Relaxed structures from a DFT study of a neutral P atom on Si's site in H-covered 3C-SiC(001)-2×1

They can include metastable forms and reference structures, such as a clean host or a free molecule. Learned potentials proposed many of the starting structures, and made any amorphous part.

A slab (C112H32PSi111, net moment 1 μB), relaxed in r2SCAN+rVV10 with the first 48 atoms held:
256
Lattice="12.311 0 0 0 12.311 0 0 0 30" pbc="T T F"
H 0.355 1.539 6
H 2.723 1.539 6
H 6.511 1.539 6
H 8.878 1.539 6
H 0.355 4.617 6
H 2.723 4.617 6
H 6.511 4.617 6
H 8.878 4.617 6
H 0.355 7.694 6
H 2.723 7.694 6
H 6.511 7.694 6
H 8.878 7.694 6
H 0.355 10.772 6
H 2.723 10.772 6
H 6.511 10.772 6
H 8.878 10.772 6
C 0.739 1.539 7.01
C 2.339 1.539 7.01
C 6.894 1.539 7.01
C 8.494 1.539 7.01
C 0.739 4.617 7.01
C 2.339 4.617 7.01
C 6.894 4.617 7.01
C 8.494 4.617 7.01
C 0.739 7.694 7.01
C 2.339 7.694 7.01
C 6.894 7.694 7.01
C 8.494 7.694 7.01
C 0.739 10.772 7.01
C 2.339 10.772 7.01
C 6.894 10.772 7.01
C 8.494 10.772 7.01
Si 0 0 7.913
Si 3.078 0 7.913
Si 6.156 0 7.913
Si 9.233 0 7.913
Si 0 3.078 7.913
Si 3.078 3.078 7.913
Si 6.156 3.078 7.913
Si 9.233 3.078 7.913
Si 0 6.156 7.913
Si 3.078 6.156 7.913
Si 6.156 6.156 7.913
Si 9.233 6.156 7.913
Si 0 9.233 7.913
Si 3.078 9.233 7.913
Si 6.156 9.233 7.913
Si 9.233 9.233 7.913
C 4.617 0 8.926
C 10.772 0 8.926
C 4.617 3.078 8.926
C 10.772 3.078 8.926
C 4.617 6.156 8.926
C 10.772 6.156 8.926
C 4.617 9.233 8.926
C 10.772 9.233 8.926
C 1.539 0 9.145
C 7.694 0 9.145
C 1.539 3.078 9.147
C 7.694 3.078 9.147
C 1.539 6.156 9.145
C 7.694 6.156 9.145
C 1.539 9.233 9.147
C 7.694 9.233 9.147
Si 4.617 1.54 10.098
Si 10.772 1.54 10.098
Si 4.617 4.615 10.098
Si 10.772 4.615 10.098
Si 4.617 7.696 10.098
Si 10.772 7.696 10.098
Si 4.617 10.771 10.098
Si 10.772 10.771 10.098
Si 1.539 1.538 10.155
Si 7.694 1.538 10.155
Si 1.539 4.617 10.155
Si 7.694 4.617 10.155
Si 1.539 7.694 10.155
Si 7.694 7.694 10.155
Si 1.539 10.773 10.155
Si 7.694 10.773 10.155
C 3.108 1.538 11.211
C 6.126 1.538 11.211
C 9.263 1.538 11.211
C 12.281 1.538 11.211
C 3.108 4.617 11.212
C 6.126 4.617 11.211
C 9.263 4.617 11.211
C 12.281 4.617 11.211
C 3.108 7.694 11.212
C 6.126 7.694 11.211
C 9.263 7.694 11.211
C 12.281 7.695 11.211
C 3.108 10.773 11.211
C 6.126 10.773 11.211
C 9.263 10.773 11.211
C 12.281 10.773 11.211
Si 3.098 0 12.297
Si 6.135 0 12.297
Si 9.254 0 12.297
Si 12.291 0 12.297
Si 3.1 3.077 12.296
Si 6.133 3.077 12.295
Si 9.255 3.077 12.295
Si 12.289 3.077 12.295
Si 3.098 6.156 12.296
Si 6.135 6.156 12.296
Si 9.254 6.156 12.296
Si 12.291 6.156 12.296
Si 3.1 9.234 12.296
Si 6.133 9.234 12.295
Si 9.255 9.234 12.295
Si 12.289 9.234 12.295
C 1.539 0 13.372
C 4.617 0 13.404
C 7.694 0 13.37
C 10.772 0 13.404
C 1.539 3.077 13.37
C 4.617 3.077 13.402
C 7.694 3.077 13.369
C 10.772 3.076 13.401
C 1.539 6.156 13.369
C 4.617 6.156 13.403
C 7.695 6.156 13.369
C 10.773 6.156 13.403
C 1.539 9.235 13.37
C 4.617 9.235 13.402
C 7.694 9.235 13.369
C 10.772 9.235 13.402
Si 1.539 1.538 14.468
Si 4.616 1.54 14.477
Si 7.694 1.537 14.466
Si 10.772 1.54 14.477
Si 1.538 4.617 14.464
Si 4.616 4.614 14.473
Si 7.695 4.617 14.462
Si 10.774 4.614 14.473
Si 1.538 7.694 14.464
Si 4.615 7.697 14.473
Si 7.695 7.694 14.462
Si 10.774 7.698 14.473
Si 1.539 10.774 14.468
Si 4.616 10.771 14.477
Si 7.694 10.774 14.466
Si 10.773 10.772 14.477
C 3.082 1.539 15.565
C 6.153 1.538 15.563
C 9.235 1.537 15.562
C 12.308 1.539 15.563
C 3.08 4.615 15.559
C 6.153 4.615 15.559
C 9.237 4.614 15.557
C 12.309 4.616 15.56
C 3.08 7.696 15.559
C 6.153 7.697 15.559
C 9.237 7.698 15.557
C 12.309 7.696 15.56
C 3.082 10.772 15.565
C 6.153 10.773 15.563
C 9.235 10.774 15.562
C 12.308 10.772 15.563
Si 3.087 0 16.647
Si 6.145 0 16.647
Si 9.242 0 16.647
Si 12.301 0 16.646
Si 3.088 3.078 16.643
Si 6.141 3.077 16.639
Si 9.25 3.075 16.638
Si 12.3 3.078 16.643
Si 3.081 6.156 16.634
Si 6.145 6.156 16.629
Si 9.251 6.156 16.626
Si 12.304 6.156 16.638
Si 3.088 9.233 16.643
Si 6.141 9.235 16.639
Si 9.25 9.236 16.638
Si 12.3 9.234 16.643
C 1.538 0 17.711
C 7.692 0 17.717
C 1.539 3.078 17.71
C 7.694 3.073 17.707
C 1.539 6.156 17.707
C 7.701 6.156 17.691
C 1.539 9.233 17.71
C 7.694 9.239 17.706
C 4.618 0 17.767
C 10.77 0 17.764
C 4.621 3.08 17.767
C 10.77 3.078 17.764
C 4.615 6.156 17.752
C 10.771 6.156 17.757
C 4.621 9.231 17.767
C 10.77 9.233 17.764
Si 7.716 4.616 18.731
Si 7.716 7.696 18.731
Si 1.537 1.537 18.773
Si 7.695 1.537 18.777
Si 1.537 4.618 18.769
Si 4.594 4.622 18.847
Si 1.537 7.693 18.769
Si 4.594 7.689 18.847
Si 1.537 10.774 18.773
Si 7.694 10.774 18.776
Si 4.611 1.54 18.87
Si 10.774 1.538 18.868
Si 10.782 4.617 18.855
Si 10.782 7.694 18.855
Si 4.611 10.771 18.87
Si 10.774 10.773 18.868
C 0.018 1.539 19.913
C 3.056 1.539 19.914
C 9.214 1.54 19.917
C 6.171 1.551 19.92
C 0.019 4.617 19.91
C 3.058 4.619 19.914
C 6.187 4.648 19.894
C 9.207 4.618 19.911
C 0.019 7.694 19.91
C 3.058 7.692 19.914
C 6.187 7.663 19.894
C 9.207 7.693 19.911
C 0.018 10.772 19.913
C 3.056 10.772 19.914
C 6.171 10.76 19.92
C 9.214 10.771 19.917
P 6.539 6.156 20.81
Si 0.347 0 20.948
Si 2.726 0 20.948
Si 8.884 0 20.95
Si 0.347 3.077 20.944
Si 2.726 3.076 20.945
Si 8.889 3.073 20.947
Si 0.339 6.156 20.942
Si 2.726 6.156 20.946
Si 8.889 6.156 20.89
Si 0.347 9.234 20.944
Si 2.726 9.235 20.945
Si 8.889 9.238 20.947
Si 6.504 0 20.953
Si 6.514 3.085 20.952
Si 6.514 9.226 20.952
H 5.806 6.156 22.02
H 3.44 3.082 22.25
H 11.945 3.085 22.248
H 5.782 3.156 22.243
H 3.476 6.156 22.236
H 11.886 6.156 22.223
H 3.44 9.229 22.25
H 5.782 9.155 22.243
H 11.945 9.227 22.248
H 3.444 0 22.25
H 5.787 0 22.255
H 9.595 0 22.255
H 11.942 0 22.25
H 9.592 3.1 22.255
H 9.344 6.155 22.302
H 9.592 9.211 22.255

A slab (C112H32PSi111, net moment 1 μB), relaxed in r2SCAN+rVV10 with the first 48 atoms held:
256
Lattice="12.311 0 0 0 12.311 0 0 0 30" pbc="T T F"
H 0.355 1.539 6
H 2.723 1.539 6
H 6.511 1.539 6
H 8.878 1.539 6
H 0.355 4.617 6
H 2.723 4.617 6
H 6.511 4.617 6
H 8.878 4.617 6
H 0.355 7.694 6
H 2.723 7.694 6
H 6.511 7.694 6
H 8.878 7.694 6
H 0.355 10.772 6
H 2.723 10.772 6
H 6.511 10.772 6
H 8.878 10.772 6
C 0.739 1.539 7.01
C 2.339 1.539 7.01
C 6.894 1.539 7.01
C 8.494 1.539 7.01
C 0.739 4.617 7.01
C 2.339 4.617 7.01
C 6.894 4.617 7.01
C 8.494 4.617 7.01
C 0.739 7.694 7.01
C 2.339 7.694 7.01
C 6.894 7.694 7.01
C 8.494 7.694 7.01
C 0.739 10.772 7.01
C 2.339 10.772 7.01
C 6.894 10.772 7.01
C 8.494 10.772 7.01
Si 0 0 7.913
Si 3.078 0 7.913
Si 6.156 0 7.913
Si 9.233 0 7.913
Si 0 3.078 7.913
Si 3.078 3.078 7.913
Si 6.156 3.078 7.913
Si 9.233 3.078 7.913
Si 0 6.156 7.913
Si 3.078 6.156 7.913
Si 6.156 6.156 7.913
Si 9.233 6.156 7.913
Si 0 9.233 7.913
Si 3.078 9.233 7.913
Si 6.156 9.233 7.913
Si 9.233 9.233 7.913
C 4.617 0 8.927
C 10.772 0 8.927
C 4.617 3.078 8.926
C 10.772 3.078 8.927
C 4.617 6.156 8.927
C 10.772 6.156 8.927
C 4.617 9.233 8.927
C 10.772 9.234 8.927
C 1.539 0 9.146
C 7.694 0 9.146
C 1.539 3.078 9.145
C 7.694 3.078 9.145
C 1.539 6.156 9.146
C 7.694 6.156 9.146
C 1.539 9.233 9.145
C 7.694 9.234 9.145
Si 4.617 1.538 10.098
Si 10.772 1.538 10.098
Si 4.617 4.617 10.097
Si 10.772 4.617 10.098
Si 4.617 7.694 10.098
Si 10.772 7.694 10.098
Si 4.617 10.773 10.098
Si 10.772 10.773 10.099
Si 1.539 1.539 10.155
Si 7.694 1.539 10.155
Si 1.539 4.616 10.154
Si 7.694 4.616 10.154
Si 1.539 7.695 10.155
Si 7.694 7.695 10.155
Si 1.539 10.772 10.155
Si 7.694 10.772 10.155
C 3.108 1.539 11.211
C 6.125 1.539 11.212
C 9.263 1.538 11.211
C 12.281 1.538 11.211
C 3.108 4.617 11.211
C 6.125 4.617 11.211
C 9.263 4.617 11.211
C 12.281 4.616 11.211
C 3.108 7.695 11.212
C 6.126 7.695 11.211
C 9.263 7.695 11.211
C 12.282 7.695 11.212
C 3.108 10.772 11.213
C 6.125 10.772 11.213
C 9.262 10.772 11.213
C 12.283 10.772 11.213
Si 3.1 0 12.297
Si 6.133 0 12.297
Si 9.254 0 12.297
Si 12.29 0 12.297
Si 3.098 3.077 12.294
Si 6.135 3.077 12.294
Si 9.255 3.077 12.295
Si 12.289 3.077 12.295
Si 3.099 6.156 12.294
Si 6.134 6.156 12.294
Si 9.255 6.156 12.295
Si 12.289 6.156 12.294
Si 3.099 9.233 12.297
Si 6.134 9.233 12.297
Si 9.253 9.233 12.297
Si 12.291 9.233 12.297
C 1.541 0.001 13.372
C 4.617 0.001 13.404
C 7.692 0.001 13.373
C 10.772 -0.001 13.402
C 1.539 3.077 13.369
C 4.617 3.077 13.402
C 7.694 3.077 13.368
C 10.772 3.077 13.402
C 1.539 6.156 13.369
C 4.617 6.156 13.401
C 7.694 6.156 13.369
C 10.772 6.156 13.401
C 1.541 9.232 13.373
C 4.616 9.232 13.405
C 7.692 9.232 13.373
C 10.772 9.234 13.402
Si 1.538 1.541 14.466
Si 4.616 1.539 14.474
Si 7.695 1.541 14.466
Si 10.772 1.537 14.473
Si 1.534 4.616 14.458
Si 4.617 4.617 14.468
Si 7.699 4.616 14.459
Si 10.772 4.617 14.472
Si 1.538 7.694 14.466
Si 4.616 7.693 14.475
Si 7.695 7.694 14.466
Si 10.772 7.695 14.473
Si 1.538 10.772 14.467
Si 4.617 10.773 14.477
Si 7.695 10.772 14.467
Si 10.772 10.773 14.476
C 3.086 1.543 15.568
C 6.146 1.543 15.568
C 9.236 1.537 15.559
C 12.308 1.537 15.559
C 3.08 4.617 15.556
C 6.153 4.617 15.555
C 9.236 4.617 15.558
C 12.308 4.617 15.558
C 3.087 7.69 15.568
C 6.146 7.69 15.568
C 9.236 7.696 15.559
C 12.308 7.696 15.559
C 3.081 10.772 15.562
C 6.152 10.772 15.562
C 9.237 10.772 15.561
C 12.307 10.772 15.561
Si 3.087 -0.001 16.644
Si 9.247 -0.001 16.643
Si 3.071 3.085 16.633
Si 6.161 3.086 16.633
Si 9.248 3.075 16.635
Si 12.295 3.076 16.635
Si 3.073 6.148 16.633
Si 6.159 6.148 16.633
Si 9.25 6.158 16.636
Si 12.294 6.158 16.635
Si 3.086 9.234 16.643
Si 6.147 9.235 16.644
Si 9.245 9.234 16.643
Si 12.299 9.235 16.643
Si 6.146 12.31 16.644
Si 12.297 12.31 16.643
C 1.537 3.074 17.702
C 7.696 3.074 17.701
C 1.537 6.159 17.701
C 7.696 6.159 17.701
C 1.538 9.235 17.707
C 7.695 9.235 17.708
C 1.538 12.31 17.707
C 7.695 12.31 17.707
C 4.616 0.007 17.758
C 10.772 0.001 17.765
C 4.616 3.124 17.787
C 10.772 3.077 17.757
C 4.616 6.109 17.788
C 10.772 6.157 17.758
C 4.616 9.226 17.758
C 10.772 9.232 17.764
Si 1.53 4.616 18.741
Si 7.702 4.616 18.741
Si 1.536 1.535 18.766
Si 7.697 1.535 18.766
P 4.617 4.617 18.838
Si 1.536 7.699 18.766
Si 7.697 7.699 18.766
Si 1.536 10.772 18.772
Si 7.696 10.772 18.772
Si 4.616 1.528 18.876
Si 10.772 1.54 18.865
Si 10.772 4.617 18.851
Si 4.616 7.705 18.876
Si 10.772 7.693 18.866
Si 4.616 10.773 18.868
Si 10.772 10.772 18.868
C 0.024 1.543 19.911
C 3.059 1.535 19.904
C 6.173 1.535 19.904
C 9.209 1.542 19.912
C 0.029 4.617 19.896
C 3.11 4.617 19.85
C 6.123 4.616 19.851
C 9.204 4.617 19.895
C 0.024 7.691 19.911
C 3.059 7.698 19.904
C 6.173 7.698 19.904
C 9.209 7.691 19.912
C 0.019 10.772 19.914
C 3.058 10.772 19.91
C 6.175 10.772 19.911
C 9.213 10.772 19.914
Si 0.349 0.001 20.946
Si 8.884 0.001 20.946
Si 0.365 3.085 20.928
Si 2.751 3.076 20.92
Si 6.482 3.076 20.921
Si 8.868 3.085 20.928
Si 0.365 6.148 20.928
Si 8.868 6.148 20.928
Si 2.751 6.157 20.92
Si 6.482 6.157 20.92
Si 0.349 9.232 20.946
Si 2.728 9.236 20.946
Si 6.505 9.236 20.946
Si 8.884 9.232 20.946
Si 2.728 12.308 20.946
Si 6.505 12.308 20.946
H 3.447 0.008 22.246
H 5.785 0.008 22.246
H 3.476 3.115 22.215
H 5.757 3.114 22.216
H 9.553 3.098 22.247
H 11.991 3.097 22.248
H 3.475 6.119 22.216
H 5.76 6.119 22.217
H 9.55 6.135 22.248
H 11.994 6.136 22.248
H 3.449 9.225 22.246
H 5.783 9.225 22.245
H 9.594 0.007 22.252
H 11.95 0.007 22.252
H 9.595 9.226 22.251
H 11.949 9.226 22.251

A slab (C112H32PSi111, net moment 1 μB), relaxed in r2SCAN+rVV10 with the first 48 atoms held:
256
Lattice="12.311 0 0 0 12.311 0 0 0 30" pbc="T T F"
H 0.355 1.539 6
H 2.723 1.539 6
H 6.511 1.539 6
H 8.878 1.539 6
H 0.355 4.617 6
H 2.723 4.617 6
H 6.511 4.617 6
H 8.878 4.617 6
H 0.355 7.694 6
H 2.723 7.694 6
H 6.511 7.694 6
H 8.878 7.694 6
H 0.355 10.772 6
H 2.723 10.772 6
H 6.511 10.772 6
H 8.878 10.772 6
C 0.739 1.539 7.01
C 2.339 1.539 7.01
C 6.894 1.539 7.01
C 8.494 1.539 7.01
C 0.739 4.617 7.01
C 2.339 4.617 7.01
C 6.894 4.617 7.01
C 8.494 4.617 7.01
C 0.739 7.694 7.01
C 2.339 7.694 7.01
C 6.894 7.694 7.01
C 8.494 7.694 7.01
C 0.739 10.772 7.01
C 2.339 10.772 7.01
C 6.894 10.772 7.01
C 8.494 10.772 7.01
Si 0 0 7.913
Si 3.078 0 7.913
Si 6.156 0 7.913
Si 9.233 0 7.913
Si 0 3.078 7.913
Si 3.078 3.078 7.913
Si 6.156 3.078 7.913
Si 9.233 3.078 7.913
Si 0 6.156 7.913
Si 3.078 6.156 7.913
Si 6.156 6.156 7.913
Si 9.233 6.156 7.913
Si 0 9.233 7.913
Si 3.078 9.233 7.913
Si 6.156 9.233 7.913
Si 9.233 9.233 7.913
C 4.617 0 8.926
C 10.772 0 8.926
C 4.617 3.078 8.926
C 10.772 3.078 8.926
C 4.617 6.156 8.926
C 10.772 6.156 8.927
C 4.617 9.234 8.926
C 10.772 9.233 8.926
C 1.539 0 9.146
C 7.694 0 9.146
C 1.539 3.078 9.145
C 7.694 3.078 9.145
C 1.539 6.156 9.146
C 7.694 6.156 9.146
C 1.539 9.234 9.146
C 7.694 9.234 9.145
Si 4.617 1.538 10.097
Si 10.772 1.538 10.097
Si 4.617 4.617 10.097
Si 10.772 4.617 10.097
Si 4.617 7.694 10.097
Si 10.772 7.694 10.097
Si 4.617 10.773 10.098
Si 10.772 10.773 10.098
Si 1.539 1.539 10.155
Si 7.694 1.539 10.154
Si 1.539 4.616 10.155
Si 7.694 4.616 10.154
Si 1.539 7.695 10.155
Si 7.694 7.695 10.155
Si 1.539 10.772 10.156
Si 7.694 10.772 10.155
C 3.108 1.538 11.211
C 6.126 1.539 11.211
C 9.263 1.539 11.211
C 12.28 1.538 11.211
C 3.108 4.617 11.211
C 6.126 4.617 11.211
C 9.263 4.617 11.211
C 12.281 4.616 11.211
C 3.108 7.695 11.211
C 6.126 7.695 11.211
C 9.263 7.695 11.211
C 12.281 7.695 11.211
C 3.109 10.772 11.213
C 6.126 10.772 11.213
C 9.263 10.772 11.212
C 12.28 10.772 11.213
Si 3.1 0 12.297
Si 6.134 0 12.297
Si 9.254 0 12.296
Si 12.288 0 12.297
Si 3.098 3.077 12.294
Si 6.134 3.077 12.294
Si 9.255 3.077 12.294
Si 12.29 3.077 12.294
Si 3.099 6.156 12.294
Si 6.133 6.156 12.294
Si 9.255 6.156 12.294
Si 12.29 6.156 12.294
Si 3.1 9.233 12.297
Si 6.135 9.233 12.297
Si 9.254 9.233 12.297
Si 12.289 9.233 12.297
C 1.539 -0.001 13.368
C 4.619 0.001 13.405
C 7.694 0 13.371
C 10.77 0.001 13.405
C 1.539 3.077 13.367
C 4.617 3.077 13.402
C 7.694 3.077 13.368
C 10.772 3.077 13.402
C 1.539 6.156 13.367
C 4.617 6.156 13.401
C 7.694 6.156 13.368
C 10.772 6.156 13.401
C 1.539 9.234 13.368
C 4.619 9.232 13.406
C 7.694 9.233 13.371
C 10.77 9.232 13.406
Si 1.539 1.538 14.462
Si 4.616 1.54 14.477
Si 7.694 1.54 14.463
Si 10.773 1.54 14.477
Si 1.539 4.616 14.46
Si 4.611 4.617 14.469
Si 7.694 4.616 14.458
Si 10.778 4.617 14.469
Si 1.539 7.697 14.462
Si 4.616 7.692 14.477
Si 7.694 7.694 14.463
Si 10.772 7.692 14.477
Si 1.539 10.772 14.465
Si 4.617 10.773 14.478
Si 7.694 10.772 14.467
Si 10.772 10.773 14.478
C 3.079 1.538 15.559
C 6.159 1.543 15.567
C 9.23 1.542 15.567
C 12.309 1.538 15.559
C -0.001 4.617 15.557
C 3.078 4.617 15.557
C 6.151 4.617 15.554
C 9.237 4.617 15.554
C 3.079 7.695 15.559
C 6.159 7.691 15.567
C 9.23 7.691 15.567
C 12.309 7.695 15.559
C 3.08 10.772 15.56
C 6.154 10.772 15.564
C 9.234 10.772 15.564
C 12.309 10.772 15.56
Si 3.087 -0.001 16.642
Si 6.142 0 16.645
Si 9.247 0 16.645
Si 3.081 3.077 16.636
Si 6.128 3.084 16.631
Si 9.261 3.084 16.631
Si 12.308 3.077 16.636
Si 6.126 6.149 16.631
Si 9.262 6.149 16.631
Si 3.082 6.157 16.636
Si 12.306 6.157 16.636
Si 3.086 9.234 16.642
Si 6.143 9.234 16.645
Si 9.246 9.234 16.645
Si 12.302 9.235 16.642
Si 12.301 12.31 16.642
C 1.539 0 17.707
C 7.694 0.009 17.709
C 1.539 3.079 17.709
C 7.694 3.124 17.725
C 7.694 6.11 17.725
C 1.539 6.155 17.709
C 1.539 9.233 17.707
C 7.694 9.225 17.709
C 4.616 0 17.76
C 10.773 -0.001 17.76
C 4.613 3.075 17.752
C 10.775 3.075 17.752
C 4.613 6.158 17.753
C 10.775 6.158 17.753
C 4.616 9.234 17.759
C 10.772 9.234 17.759
P 7.694 4.615 18.735
Si 1.539 1.537 18.77
Si 7.694 1.536 18.782
Si 1.539 4.616 18.773
Si 4.608 4.617 18.831
Si 10.78 4.617 18.831
Si 1.539 7.697 18.77
Si 7.694 7.699 18.782
Si 1.539 10.772 18.771
Si 7.694 10.772 18.775
Si 4.608 1.535 18.86
Si 10.78 1.535 18.86
Si 4.608 7.698 18.86
Si 10.78 7.698 18.86
Si 4.613 10.772 18.865
Si 10.775 10.772 18.865
C 6.236 4.617 19.829
C 9.152 4.617 19.828
C 0.02 1.538 19.909
C 3.058 1.538 19.909
C 6.171 1.541 19.907
C 9.218 1.541 19.907
C 0.002 4.617 19.914
C 3.076 4.617 19.914
C 0.02 7.695 19.909
C 3.058 7.695 19.909
C 6.171 7.693 19.907
C 9.217 7.693 19.907
C 0.02 10.772 19.91
C 3.057 10.772 19.91
C 6.174 10.772 19.911
C 9.215 10.772 19.911
Si 0.349 -0.001 20.944
Si 2.729 -0.001 20.944
Si 6.503 -0.001 20.944
Si 8.885 -0.001 20.944
Si 0.349 3.075 20.943
Si 2.729 3.075 20.943
Si 6.51 3.078 20.917
Si 8.878 3.078 20.917
Si 0.348 6.158 20.943
Si 2.729 6.158 20.943
Si 6.51 6.155 20.917
Si 8.878 6.155 20.917
Si 0.349 9.234 20.945
Si 2.728 9.234 20.944
Si 6.504 9.235 20.945
Si 8.885 9.234 20.945
H 3.443 0.002 22.247
H 5.79 0.011 22.248
H 9.598 0.011 22.248
H 11.946 0.002 22.248
H 5.75 3.193 22.185
H 9.639 3.194 22.185
H 5.752 6.039 22.186
H 9.636 6.039 22.185
H 3.444 9.231 22.247
H 5.788 9.222 22.247
H 9.6 9.222 22.247
H 11.945 9.231 22.247
H 3.433 3.072 22.252
H 11.955 3.07 22.252
H 3.431 6.162 22.253
H 11.957 6.162 22.253

A slab (C112H32PSi111, net moment 1 μB), relaxed in r2SCAN+rVV10 with the first 48 atoms held:
256
Lattice="12.311 0 0 0 12.311 0 0 0 30" pbc="T T F"
H 0.355 1.539 6
H 2.723 1.539 6
H 6.511 1.539 6
H 8.878 1.539 6
H 0.355 4.617 6
H 2.723 4.617 6
H 6.511 4.617 6
H 8.878 4.617 6
H 0.355 7.694 6
H 2.723 7.694 6
H 6.511 7.694 6
H 8.878 7.694 6
H 0.355 10.772 6
H 2.723 10.772 6
H 6.511 10.772 6
H 8.878 10.772 6
C 0.739 1.539 7.01
C 2.339 1.539 7.01
C 6.894 1.539 7.01
C 8.494 1.539 7.01
C 0.739 4.617 7.01
C 2.339 4.617 7.01
C 6.894 4.617 7.01
C 8.494 4.617 7.01
C 0.739 7.694 7.01
C 2.339 7.694 7.01
C 6.894 7.694 7.01
C 8.494 7.694 7.01
C 0.739 10.772 7.01
C 2.339 10.772 7.01
C 6.894 10.772 7.01
C 8.494 10.772 7.01
Si 0 0 7.913
Si 3.078 0 7.913
Si 6.156 0 7.913
Si 9.233 0 7.913
Si 0 3.078 7.913
Si 3.078 3.078 7.913
Si 6.156 3.078 7.913
Si 9.233 3.078 7.913
Si 0 6.156 7.913
Si 3.078 6.156 7.913
Si 6.156 6.156 7.913
Si 9.233 6.156 7.913
Si 0 9.233 7.913
Si 3.078 9.233 7.913
Si 6.156 9.233 7.913
Si 9.233 9.233 7.913
C 4.617 0 8.929
C 10.772 0 8.928
C 4.621 3.085 8.938
C 10.771 3.078 8.928
C 4.618 6.156 8.932
C 10.772 6.156 8.929
C 4.621 9.226 8.938
C 10.771 9.233 8.928
C 1.539 0 9.146
C 7.692 0 9.147
C 1.54 3.077 9.147
C 1.54 6.156 9.148
C 7.693 6.156 9.147
C 1.54 9.234 9.147
C 7.683 3.082 9.155
C 7.683 9.229 9.155
Si 4.614 1.54 10.105
Si 10.773 1.538 10.103
Si 4.603 4.625 10.102
Si 10.777 4.615 10.1
Si 4.603 7.686 10.102
Si 10.777 7.696 10.1
Si 4.614 10.771 10.105
Si 10.773 10.774 10.103
Si 1.538 1.538 10.158
Si 7.695 1.538 10.16
Si 1.536 4.615 10.155
Si 7.71 4.624 10.156
Si 1.536 7.696 10.155
Si 7.71 7.687 10.156
Si 1.538 10.773 10.158
Si 7.695 10.773 10.16
C 3.105 1.538 11.215
C 6.127 1.548 11.214
C 9.261 1.539 11.213
C 12.283 1.539 11.214
C 3.106 4.615 11.216
C 9.264 4.615 11.213
C 12.283 4.616 11.215
C 3.106 7.696 11.216
C 9.264 7.696 11.213
C 12.283 7.695 11.215
C 3.105 10.773 11.215
C 6.127 10.763 11.214
C 9.261 10.772 11.213
C 12.283 10.773 11.214
C 6.133 4.667 11.251
C 6.133 7.644 11.251
Si 3.096 0 12.3
Si 6.135 0 12.303
Si 9.255 0 12.3
Si 12.291 0 12.299
Si 3.095 3.073 12.299
Si 6.138 3.071 12.316
Si 9.258 3.073 12.299
Si 12.292 3.075 12.299
Si 3.091 6.156 12.281
P 6.136 6.156 12.297
Si 9.259 6.156 12.28
Si 12.291 6.156 12.295
Si 3.095 9.238 12.299
Si 6.138 9.24 12.316
Si 9.258 9.238 12.299
Si 12.292 9.236 12.299
C 7.643 6.156 13.341
C 1.539 0 13.375
C 4.617 0 13.405
C 7.695 0 13.374
C 10.772 0 13.405
C 1.54 3.077 13.375
C 4.617 3.076 13.405
C 7.696 3.076 13.376
C 10.773 3.077 13.405
C 1.549 6.156 13.375
C 4.669 6.156 13.368
C 10.762 6.156 13.404
C 1.54 9.234 13.375
C 4.617 9.235 13.405
C 7.696 9.235 13.376
C 10.773 9.234 13.405
Si 1.538 1.538 14.476
Si 4.617 1.535 14.487
Si 7.696 1.534 14.48
Si 10.773 1.538 14.484
Si 1.539 4.615 14.473
Si 4.627 4.602 14.487
Si 7.685 4.602 14.48
Si 10.772 4.615 14.481
Si 1.539 7.696 14.473
Si 4.627 7.709 14.487
Si 7.685 7.709 14.48
Si 10.772 7.696 14.481
Si 1.538 10.774 14.476
Si 4.617 10.777 14.487
Si 7.696 10.777 14.48
Si 10.773 10.774 14.484
C 3.082 1.539 15.566
C 6.153 1.539 15.568
C 9.237 1.539 15.567
C 12.308 1.539 15.567
C 3.088 4.624 15.556
C 6.153 4.616 15.569
C 9.23 4.623 15.557
C 12.308 4.618 15.563
C 3.088 7.687 15.556
C 6.153 7.695 15.569
C 9.23 7.688 15.557
C 12.308 7.693 15.563
C 3.082 10.772 15.566
C 6.153 10.773 15.568
C 9.237 10.772 15.567
C 12.308 10.772 15.567
Si 3.09 0 16.655
Si 6.144 0 16.658
Si 9.246 0 16.656
Si 12.3 0 16.654
Si 3.093 3.078 16.651
Si 6.144 3.074 16.659
Si 9.243 3.078 16.652
Si 12.3 3.078 16.651
Si 3.093 6.156 16.653
Si 6.144 6.156 16.66
Si 9.243 6.156 16.654
Si 12.3 6.156 16.652
Si 3.093 9.233 16.651
Si 6.144 9.238 16.659
Si 9.243 9.233 16.652
Si 12.3 9.233 16.651
C 1.54 0 17.716
C 7.695 0 17.719
C 1.541 3.081 17.712
C 7.695 3.079 17.718
C 1.541 6.156 17.713
C 7.695 6.156 17.718
C 1.541 9.23 17.712
C 7.695 9.232 17.718
C 4.617 0 17.772
C 10.773 0 17.77
C 4.617 3.079 17.771
C 10.771 3.081 17.766
C 4.617 6.156 17.771
C 10.771 6.156 17.767
C 4.617 9.232 17.771
C 10.771 9.231 17.766
Si 1.54 1.54 18.782
Si 7.696 1.539 18.787
Si 1.54 4.617 18.783
Si 7.695 4.617 18.788
Si 1.54 7.694 18.783
Si 7.695 7.695 18.788
Si 1.54 10.771 18.782
Si 7.696 10.772 18.787
Si 4.617 1.539 18.881
Si 10.772 1.54 18.877
Si 4.617 4.617 18.882
Si 10.772 4.617 18.878
Si 4.617 7.695 18.882
Si 10.772 7.694 18.878
Si 4.617 10.772 18.881
Si 10.772 10.771 18.877
C 0.021 1.541 19.917
C 3.057 1.54 19.921
C 6.176 1.539 19.923
C 9.215 1.54 19.922
C 0.021 4.617 19.918
C 3.058 4.617 19.922
C 6.176 4.617 19.923
C 9.214 4.617 19.922
C 0.021 7.694 19.918
C 3.058 7.694 19.922
C 6.176 7.694 19.923
C 9.214 7.694 19.922
C 0.021 10.77 19.917
C 3.057 10.771 19.921
C 6.176 10.772 19.923
C 9.215 10.772 19.922
Si 0.347 0 20.954
Si 2.728 0 20.957
Si 6.505 0 20.96
Si 8.886 0 20.959
Si 0.348 3.079 20.957
Si 2.729 3.078 20.959
Si 6.505 3.078 20.961
Si 8.886 3.078 20.96
Si 0.348 6.156 20.957
Si 2.729 6.156 20.959
Si 6.505 6.156 20.961
Si 8.886 6.156 20.96
Si 0.348 9.233 20.957
Si 2.729 9.233 20.959
Si 6.505 9.233 20.961
Si 8.886 9.233 20.96
H 3.44 0 22.261
H 5.791 0 22.262
H 9.599 0 22.263
H 11.943 0 22.255
H 3.442 3.079 22.262
H 5.791 3.078 22.263
H 9.599 3.079 22.263
H 11.944 3.079 22.258
H 3.443 6.156 22.262
H 5.791 6.155 22.264
H 9.6 6.156 22.263
H 11.944 6.156 22.259
H 3.442 9.233 22.262
H 5.791 9.233 22.263
H 9.599 9.233 22.263
H 11.943 9.232 22.258
